Relaxed structures from a DFT study of Ru(cyclo[C(C(CH3)2)CHCHC(CH3)CHCH]) adsorbed on Ru(0001)

They can include metastable forms and reference structures, such as a clean host or a free molecule. Learned potentials proposed many of the starting structures, and made any amorphous part.

A slab (C10H13Ru101), relaxed in rev-vdW-DF2 with the first 50 atoms held:
124
Lattice="13.5531 0 0 -6.7765 11.7373 0 0 0 25" pbc="T T F"
Ru 0 1.565 6
Ru 2.711 1.565 6
Ru 5.421 1.565 6
Ru 8.132 1.565 6
Ru 10.842 1.565 6
Ru -1.355 3.912 6
Ru 1.355 3.912 6
Ru 4.066 3.912 6
Ru 6.777 3.912 6
Ru 9.487 3.912 6
Ru -2.711 6.26 6
Ru 0 6.26 6
Ru 2.711 6.26 6
Ru 5.421 6.26 6
Ru 8.132 6.26 6
Ru -4.066 8.607 6
Ru -1.355 8.607 6
Ru 1.355 8.607 6
Ru 4.066 8.607 6
Ru 6.776 8.607 6
Ru -5.421 10.955 6
Ru -2.711 10.955 6
Ru 0 10.955 6
Ru 2.711 10.955 6
Ru 5.421 10.955 6
Ru 1.355 0.782 8.138
Ru 4.066 0.782 8.138
Ru 6.777 0.782 8.138
Ru 9.487 0.782 8.138
Ru 12.198 0.782 8.138
Ru 0 3.13 8.138
Ru 2.711 3.13 8.138
Ru 5.421 3.13 8.138
Ru 8.132 3.13 8.138
Ru 10.843 3.13 8.138
Ru -1.355 5.477 8.138
Ru 1.355 5.477 8.138
Ru 4.066 5.477 8.138
Ru 6.777 5.477 8.138
Ru 9.487 5.477 8.138
Ru -2.711 7.825 8.138
Ru 0 7.825 8.138
Ru 2.711 7.825 8.138
Ru 5.421 7.825 8.138
Ru 8.132 7.825 8.138
Ru -4.066 10.172 8.138
Ru -1.355 10.172 8.138
Ru 1.355 10.172 8.138
Ru 4.066 10.172 8.138
Ru 6.777 10.172 8.138
Ru 5.422 1.564 10.242
Ru -0.005 1.555 10.266
Ru 2.716 1.566 10.27
Ru 8.129 1.568 10.274
Ru 10.842 1.56 10.273
Ru -1.351 3.916 10.276
Ru 1.362 3.909 10.298
Ru 4.067 3.907 10.27
Ru 6.782 3.911 10.275
Ru 9.485 3.912 10.283
Ru -2.71 6.259 10.284
Ru -0.001 6.254 10.276
Ru 2.717 6.269 10.266
Ru 5.427 6.263 10.269
Ru 8.134 6.262 10.277
Ru -4.067 8.605 10.277
Ru -1.355 8.609 10.283
Ru 1.359 8.61 10.273
Ru 4.069 8.612 10.272
Ru 6.775 8.608 10.275
Ru -5.421 10.948 10.269
Ru 5.419 10.95 10.272
Ru -2.707 10.951 10.276
Ru -0.004 10.955 10.274
Ru 2.714 10.953 10.268
Ru 1.324 0.742 12.325
Ru 9.512 0.769 12.331
Ru 12.198 0.781 12.342
Ru 10.843 3.121 12.343
Ru 4.085 5.524 12.325
Ru 6.793 5.515 12.331
Ru 9.487 5.475 12.341
Ru -2.708 7.826 12.341
Ru 0.008 7.829 12.343
Ru 2.712 7.825 12.342
Ru 5.42 7.825 12.342
Ru 8.135 7.823 12.341
Ru -4.09 10.139 12.331
Ru 1.38 10.157 12.33
Ru 4.065 10.172 12.345
Ru 6.775 10.173 12.342
Ru 4.027 0.763 12.376
Ru 6.8 0.769 12.377
Ru -0.115 3.054 12.403
Ru 2.775 3.093 12.374
Ru 5.419 3.173 12.377
Ru 8.167 3.157 12.351
Ru -1.363 5.482 12.366
Ru 1.364 5.614 12.404
Ru -1.361 10.128 12.351
Ru 1.238 3.978 14.136
C 5.331 0.208 14.412
C 6.547 2.327 14.412
C 4.074 0.913 14.549
C 6.613 0.88 14.51
C 5.305 3.057 14.55
C 4.038 2.358 14.681
H 7.46 2.88 14.689
H -1.463 10.878 14.689
H 3.241 0.328 14.938
H 5.39 4.072 14.938
H 8.692 0.713 15.1
H 1.027 10.907 15.106
C 2.833 3.049 15.222
C 7.717 0.248 15.322
H 1.595 1.232 15.45
H 3.784 5.028 15.476
C 1.817 2.179 15.957
C 3.068 4.36 15.967
H 0.836 2.706 16.065
H 2.12 4.946 16.065
H 7.517 0.368 16.404
H 2.141 1.974 16.995
H 3.391 4.176 17.01

A slab (C10H13Ru101), relaxed in rev-vdW-DF2 with the first 50 atoms held:
124
Lattice="13.5531 0 0 -6.7765 11.7373 0 0 0 25" pbc="T T F"
Ru 0 1.565 6
Ru 2.711 1.565 6
Ru 5.421 1.565 6
Ru 8.132 1.565 6
Ru 10.842 1.565 6
Ru -1.355 3.912 6
Ru 1.355 3.912 6
Ru 4.066 3.912 6
Ru 6.777 3.912 6
Ru 9.487 3.912 6
Ru -2.711 6.26 6
Ru 0 6.26 6
Ru 2.711 6.26 6
Ru 5.421 6.26 6
Ru 8.132 6.26 6
Ru -4.066 8.607 6
Ru -1.355 8.607 6
Ru 1.355 8.607 6
Ru 4.066 8.607 6
Ru 6.776 8.607 6
Ru -5.421 10.955 6
Ru -2.711 10.955 6
Ru 0 10.955 6
Ru 2.711 10.955 6
Ru 5.421 10.955 6
Ru 1.355 0.782 8.138
Ru 4.066 0.782 8.138
Ru 6.777 0.782 8.138
Ru 9.487 0.782 8.138
Ru 12.198 0.782 8.138
Ru 0 3.13 8.138
Ru 2.711 3.13 8.138
Ru 5.421 3.13 8.138
Ru 8.132 3.13 8.138
Ru 10.843 3.13 8.138
Ru -1.355 5.477 8.138
Ru 1.355 5.477 8.138
Ru 4.066 5.477 8.138
Ru 6.777 5.477 8.138
Ru 9.487 5.477 8.138
Ru -2.711 7.825 8.138
Ru 0 7.825 8.138
Ru 2.711 7.825 8.138
Ru 5.421 7.825 8.138
Ru 8.132 7.825 8.138
Ru -4.066 10.172 8.138
Ru -1.355 10.172 8.138
Ru 1.355 10.172 8.138
Ru 4.066 10.172 8.138
Ru 6.777 10.172 8.138
Ru -0.005 1.566 10.273
Ru 2.713 1.569 10.276
Ru 5.422 1.568 10.272
Ru 8.133 1.566 10.269
Ru 10.847 1.575 10.265
Ru -1.36 3.911 10.276
Ru 1.354 3.917 10.288
Ru 4.069 3.91 10.266
Ru 6.775 3.914 10.279
Ru 9.489 3.914 10.28
Ru -2.713 6.265 10.265
Ru 0.003 6.27 10.278
Ru 2.711 6.26 10.267
Ru 5.426 6.26 10.271
Ru 8.135 6.264 10.274
Ru -4.068 8.607 10.269
Ru -1.366 8.614 10.262
Ru 1.351 8.606 10.282
Ru 4.072 8.604 10.266
Ru 6.785 8.607 10.279
Ru -5.419 10.957 10.277
Ru -2.715 10.959 10.276
Ru -0.01 10.96 10.261
Ru 2.706 10.96 10.266
Ru 5.429 10.951 10.263
Ru 1.403 0.801 12.327
Ru 4.073 0.786 12.341
Ru 6.756 0.773 12.325
Ru 2.721 3.136 12.336
Ru 5.426 3.13 12.342
Ru 8.101 3.148 12.329
Ru 0.032 3.163 12.331
Ru -1.361 5.468 12.339
Ru 4.079 5.468 12.337
Ru 6.791 5.477 12.341
Ru 9.485 5.473 12.338
Ru -2.715 7.826 12.341
Ru 5.44 7.782 12.335
Ru 8.129 7.829 12.348
Ru -4.062 10.174 12.339
Ru -1.374 10.179 12.339
Ru 6.83 10.154 12.349
Ru 1.317 10.258 12.344
Ru 9.464 0.785 12.396
Ru 12.243 0.805 12.412
Ru 10.826 3.184 12.358
Ru 1.346 5.485 12.364
Ru 2.849 7.731 12.395
Ru -0.14 7.772 12.396
Ru 4.088 10.15 12.369
Ru 1.429 8.459 14.111
C 10.81 1.422 14.406
C 5.501 11.215 14.416
C 12.161 0.909 14.546
C 9.645 0.576 14.588
C 4.351 10.343 14.578
H 10.67 2.49 14.651
H 6.481 10.77 14.664
C 3.049 10.893 14.819
H 4.565 9.326 14.911
H 8.756 1.058 14.996
H -0.367 2.766 15.001
H 0.655 1.31 15.123
H 0.309 11.478 15.1
C -0.359 1.703 15.302
C 1.964 10.082 15.401
H 2.122 7.861 15.839
C 0.72 10.816 15.877
H -0.076 10.1 16.135
C 2.35 8.911 16.288
H -0.563 1.657 16.388
H 3.419 8.839 16.517
H 0.932 11.417 16.781
H 1.765 8.905 17.217

A slab (C10H13Ru101), relaxed in rev-vdW-DF2 with the first 50 atoms held:
124
Lattice="13.5531 0 0 -6.7765 11.7373 0 0 0 25" pbc="T T F"
Ru 0 1.565 6
Ru 2.711 1.565 6
Ru 5.421 1.565 6
Ru 8.132 1.565 6
Ru 10.842 1.565 6
Ru -1.355 3.912 6
Ru 1.355 3.912 6
Ru 4.066 3.912 6
Ru 6.777 3.912 6
Ru 9.487 3.912 6
Ru -2.711 6.26 6
Ru 0 6.26 6
Ru 2.711 6.26 6
Ru 5.421 6.26 6
Ru 8.132 6.26 6
Ru -4.066 8.607 6
Ru -1.355 8.607 6
Ru 1.355 8.607 6
Ru 4.066 8.607 6
Ru 6.776 8.607 6
Ru -5.421 10.955 6
Ru -2.711 10.955 6
Ru 0 10.955 6
Ru 2.711 10.955 6
Ru 5.421 10.955 6
Ru 1.355 0.782 8.138
Ru 4.066 0.782 8.138
Ru 6.777 0.782 8.138
Ru 9.487 0.782 8.138
Ru 12.198 0.782 8.138
Ru 0 3.13 8.138
Ru 2.711 3.13 8.138
Ru 5.421 3.13 8.138
Ru 8.132 3.13 8.138
Ru 10.843 3.13 8.138
Ru -1.355 5.477 8.138
Ru 1.355 5.477 8.138
Ru 4.066 5.477 8.138
Ru 6.777 5.477 8.138
Ru 9.487 5.477 8.138
Ru -2.711 7.825 8.138
Ru 0 7.825 8.138
Ru 2.711 7.825 8.138
Ru 5.421 7.825 8.138
Ru 8.132 7.825 8.138
Ru -4.066 10.172 8.138
Ru -1.355 10.172 8.138
Ru 1.355 10.172 8.138
Ru 4.066 10.172 8.138
Ru 6.777 10.172 8.138
Ru -0.009 1.57 10.262
Ru 2.706 1.571 10.271
Ru 5.428 1.56 10.261
Ru 8.133 1.567 10.276
Ru 10.838 1.57 10.276
Ru -1.355 3.915 10.273
Ru 1.356 3.912 10.271
Ru 4.071 3.921 10.266
Ru 6.773 3.915 10.271
Ru 9.489 3.917 10.275
Ru -2.708 6.257 10.266
Ru -0.002 6.262 10.278
Ru 2.711 6.261 10.28
Ru 5.416 6.258 10.276
Ru 8.13 6.264 10.289
Ru -4.067 8.607 10.267
Ru -1.351 8.607 10.27
Ru 1.357 8.612 10.274
Ru 4.063 8.613 10.265
Ru 6.778 8.617 10.278
Ru -5.426 10.954 10.283
Ru -2.705 10.952 10.266
Ru 0.008 10.954 10.279
Ru 2.707 10.954 10.269
Ru 5.409 10.962 10.261
Ru 6.828 0.764 12.346
Ru 9.489 0.784 12.339
Ru 12.177 0.789 12.339
Ru 1.316 0.863 12.348
Ru -0.023 3.121 12.326
Ru 8.176 3.147 12.327
Ru 10.848 3.133 12.341
Ru -1.351 5.476 12.342
Ru 1.322 5.497 12.329
Ru 6.805 5.509 12.331
Ru 9.496 5.483 12.336
Ru -2.698 7.814 12.337
Ru 0.013 7.825 12.341
Ru 2.707 7.821 12.338
Ru 5.413 7.813 12.338
Ru -1.336 10.131 12.335
Ru 1.351 10.176 12.348
Ru 4.059 10.173 12.341
Ru 4.088 0.76 12.37
Ru 2.684 3.137 12.409
Ru 5.464 3.152 12.4
Ru 4.046 5.529 12.355
Ru 8.121 7.833 12.365
Ru -3.927 10.078 12.394
Ru 6.631 10.116 12.394
Ru -5.357 10.781 14.109
C 5.447 1.845 14.421
C 3.938 3.763 14.411
C 5.303 3.275 14.534
C 4.315 0.953 14.585
C 2.795 2.894 14.605
H 6.434 1.421 14.673
H 3.78 4.826 14.663
C 3.005 1.478 14.838
H -2.227 11.677 14.916
H 1.891 3.356 15.004
H 6.296 5.149 14.995
H 0.251 2.011 15.139
H 7.338 3.709 15.13
C 6.317 4.087 15.299
C 1.939 0.65 15.423
H -4.659 10.164 15.832
C 0.682 1.354 15.91
H -0.096 0.62 16.169
C -4.432 11.209 16.291
H 6.105 4.041 16.383
H -3.36 11.143 16.509
H 0.885 1.955 16.817
H -5.007 11.186 17.227

A slab (C10H13Ru101), relaxed in rev-vdW-DF2 with the first 50 atoms held:
124
Lattice="13.5531 0 0 -6.7765 11.7373 0 0 0 25" pbc="T T F"
Ru 0 1.565 6
Ru 2.711 1.565 6
Ru 5.421 1.565 6
Ru 8.132 1.565 6
Ru 10.842 1.565 6
Ru -1.355 3.912 6
Ru 1.355 3.912 6
Ru 4.066 3.912 6
Ru 6.777 3.912 6
Ru 9.487 3.912 6
Ru -2.711 6.26 6
Ru 0 6.26 6
Ru 2.711 6.26 6
Ru 5.421 6.26 6
Ru 8.132 6.26 6
Ru -4.066 8.607 6
Ru -1.355 8.607 6
Ru 1.355 8.607 6
Ru 4.066 8.607 6
Ru 6.776 8.607 6
Ru -5.421 10.955 6
Ru -2.711 10.955 6
Ru 0 10.955 6
Ru 2.711 10.955 6
Ru 5.421 10.955 6
Ru 1.355 0.782 8.138
Ru 4.066 0.782 8.138
Ru 6.777 0.782 8.138
Ru 9.487 0.782 8.138
Ru 12.198 0.782 8.138
Ru 0 3.13 8.138
Ru 2.711 3.13 8.138
Ru 5.421 3.13 8.138
Ru 8.132 3.13 8.138
Ru 10.843 3.13 8.138
Ru -1.355 5.477 8.138
Ru 1.355 5.477 8.138
Ru 4.066 5.477 8.138
Ru 6.777 5.477 8.138
Ru 9.487 5.477 8.138
Ru -2.711 7.825 8.138
Ru 0 7.825 8.138
Ru 2.711 7.825 8.138
Ru 5.421 7.825 8.138
Ru 8.132 7.825 8.138
Ru -4.066 10.172 8.138
Ru -1.355 10.172 8.138
Ru 1.355 10.172 8.138
Ru 4.066 10.172 8.138
Ru 6.777 10.172 8.138
Ru 1.334 3.926 10.233
Ru 6.793 3.923 10.249
Ru -0.004 1.565 10.274
Ru 2.711 1.571 10.268
Ru 5.427 1.568 10.286
Ru 8.134 1.566 10.27
Ru 10.84 1.568 10.285
Ru -1.36 3.915 10.273
Ru 4.064 3.907 10.276
Ru 9.489 3.912 10.273
Ru 2.714 6.25 10.282
Ru -2.709 6.26 10.281
Ru 0.001 6.269 10.276
Ru 5.416 6.252 10.293
Ru 8.137 6.266 10.287
Ru -4.067 8.608 10.273
Ru -1.358 8.61 10.269
Ru 1.357 8.603 10.275
Ru 4.063 8.604 10.266
Ru 6.778 8.606 10.275
Ru -2.715 10.949 10.276
Ru 0.001 10.945 10.274
Ru -5.419 10.95 10.258
Ru 2.706 10.95 10.276
Ru 5.419 10.953 10.273
Ru 6.805 0.757 12.339
Ru 9.487 0.776 12.338
Ru 12.149 0.798 12.349
Ru 8.127 3.127 12.339
Ru 10.851 3.13 12.343
Ru -0.01 3.169 12.324
Ru -1.354 5.479 12.34
Ru 1.341 5.482 12.338
Ru 6.785 5.486 12.339
Ru 9.497 5.474 12.342
Ru -2.678 7.808 12.338
Ru -0.001 7.831 12.342
Ru 2.719 7.806 12.342
Ru 5.397 7.789 12.335
Ru 8.151 7.783 12.343
Ru -1.336 10.18 12.331
Ru 1.361 10.16 12.344
Ru 4.023 10.153 12.328
Ru 1.34 0.816 12.365
Ru 4.12 0.803 12.371
Ru 2.608 3.141 12.39
Ru 5.554 3.08 12.394
Ru 4.075 5.486 12.38
Ru -4.046 10.168 12.416
Ru 6.744 10.155 12.384
Ru 3.975 2.843 14.221
C 6.79 11.597 14.387
C 1.138 0.758 14.547
C -5.246 9.677 14.457
C 6.937 10.165 14.523
H 12.576 0.284 14.637
C -4.104 10.559 14.593
C 2.466 0.254 14.758
H 8.464 8.631 14.758
H 0.902 1.774 14.868
H -3.196 10.121 15.008
H -1.555 11.536 15.042
H 5.951 8.308 15.058
H 4.893 9.741 15.105
C 5.915 9.382 15.31
C 3.509 1.123 15.37
C 4.787 0.433 15.829
H 3.266 3.287 15.996
H 5.557 1.174 16.096
C 3.048 2.196 16.344
H 6.105 9.485 16.395
H 1.969 2.213 16.536
H -2.175 11.551 16.727
H 3.599 2.144 17.293
